Relaxed structures: Mg3MnN3

One point defect at a time was put into Mg3MnN3: Mn-on-Mg antisite; Mn vacancy; Mg-on-Mn antisite. The perfect cell has 42 atoms. Its lattice was held, and the atoms relaxed.

Mg3MnN3 (P3), spin-polarized, relaxed in PBEsol:
{"group": "P3", "cell": {"a": 6.718, "c": 4.331}, "sites": [["Mg", "3d", 0.121, 0.3505, 0.25], ["Mg", "3d", 0.3505, 0.2295, 0.75], ["Mn", "1b", "1/3", "2/3", 0.7495], ["Mn", "1c", "2/3", "1/3", 0.2501], ["N", "3d", 0.1298, 0.372, 0.7501], ["N", "3d", 0.372, 0.2422, 0.25]]}

A neutral Mn-on-Mg antisite in Mg3MnN3 (P3), 42-atom cell, spin-polarized, relaxed in PBEsol:
42
Lattice="3.3589 -5.8178 -4.3311 -6.7178 0 -4.3311 3.3589 5.8178 -4.3311" pbc="T T T"
Mg 0.307 -2.044 -9.706
N -1.721 -1.365 -9.734
N 2.021 -0.798 -9.73
Mg -1.895 0.748 -9.738
Mg 1.637 1.312 -9.738
N -0.301 2.142 -9.745
N -1.627 -4.454 -7.585
Mg -3.661 -3.794 -7.577
Mg -1.61 -1.279 -7.572
Mg 5.114 -1.294 -7.579
Mg 1.909 -0.738 -7.564
N -2.025 0.797 -7.574
N 4.666 0.806 -7.569
N 1.727 1.369 -7.558
Mn -3.354 1.944 -7.585
Mg -0.31 2.038 -7.583
Mn 3.361 1.961 -7.637
N -3.033 3.663 -7.579
Mg -1.448 5.07 -7.581
Mn 0.001 -3.854 -7.516
N 0.316 -2.114 -7.459
Mg 3.672 3.776 -5.453
Mg 1.43 -5.05 -5.414
N 3.062 -3.693 -5.41
Mn 0.288 -2.115 -5.414
Mn 3.336 -1.96 -5.414
Mn -3.351 -1.939 -5.416
N -1.669 -1.388 -5.412
N 1.954 -0.852 -5.415
N -4.696 -0.796 -5.427
Mg -1.903 0.742 -5.42
Mg -5.092 1.286 -5.424
Mg 1.595 1.277 -5.41
N -0.324 2.162 -5.417
Mn -0.001 3.885 -5.412
N 1.656 4.468 -5.427
N 0.317 -2.117 -3.369
Mg -1.606 -1.273 -3.257
Mg 1.906 -0.739 -3.262
N -2.051 0.813 -3.264
N 1.71 1.366 -3.264
Mg -0.309 2.033 -3.247

A neutral Mn vacancy in Mg3MnN3 (P3), 42-atom cell, spin-polarized, relaxed in PBEsol (doubtful):
{"group": "R3", "cell": {"a": 11.636, "c": 12.993}, "sites": [["Mg", "9b", 0.0457, 0.509, 0.2494], ["Mg", "9b", 0.0586, 0.5215, 0.5833], ["Mg", "9b", 0.073, 0.207, 0.2534], ["Mg", "9b", 0.1789, 0.1264, 0.7439], ["Mg", "9b", 0.1841, 0.719, 0.0803], ["Mg", "9b", 0.1886, 0.1313, 0.0919], ["Mn", "3a", 0, 0, 0.5733], ["Mn", "3a", 0, 0, 0.9211], ["Mn", "9b", 0.0037, 0.3354, 0.4175], ["N", "9b", 0.0481, 0.5008, 0.0797], ["N", "9b", 0.0623, 0.5062, 0.4139], ["N", "9b", 0.0662, 0.5, 0.7562], ["N", "9b", 0.1609, 0.1243, 0.5763], ["N", "9b", 0.1707, 0.1152, 0.9185], ["N", "9b", 0.1951, 0.1294, 0.2542]]}

A neutral Mg-on-Mn antisite in Mg3MnN3 (P3), 42-atom cell, spin-polarized, relaxed in PBEsol:
{"group": "R3", "cell": {"a": 11.636, "c": 12.993}, "sites": [["Mg", "3a", 0, 0, 0.2504], ["Mg", "9b", 0.041, 0.5132, 0.9174], ["Mg", "9b", 0.0436, 0.5139, 0.2498], ["Mg", "9b", 0.0463, 0.5144, 0.5829], ["Mg", "9b", 0.1745, 0.1283, 0.7497], ["Mg", "9b", 0.1843, 0.7089, 0.0788], ["Mg", "9b", 0.188, 0.7127, 0.7546], ["Mn", "3a", 0, 0, 0.574], ["Mn", "3a", 0, 0, 0.9246], ["Mn", "9b", 0.0034, 0.336, 0.4171], ["N", "9b", 0.0396, 0.5, 0.0841], ["N", "9b", 0.0496, 0.4969, 0.7512], ["N", "9b", 0.056, 0.5062, 0.4149], ["N", "9b", 0.1677, 0.1232, 0.5788], ["N", "9b", 0.1686, 0.1218, 0.9208], ["N", "9b", 0.1878, 0.1451, 0.2502]]}
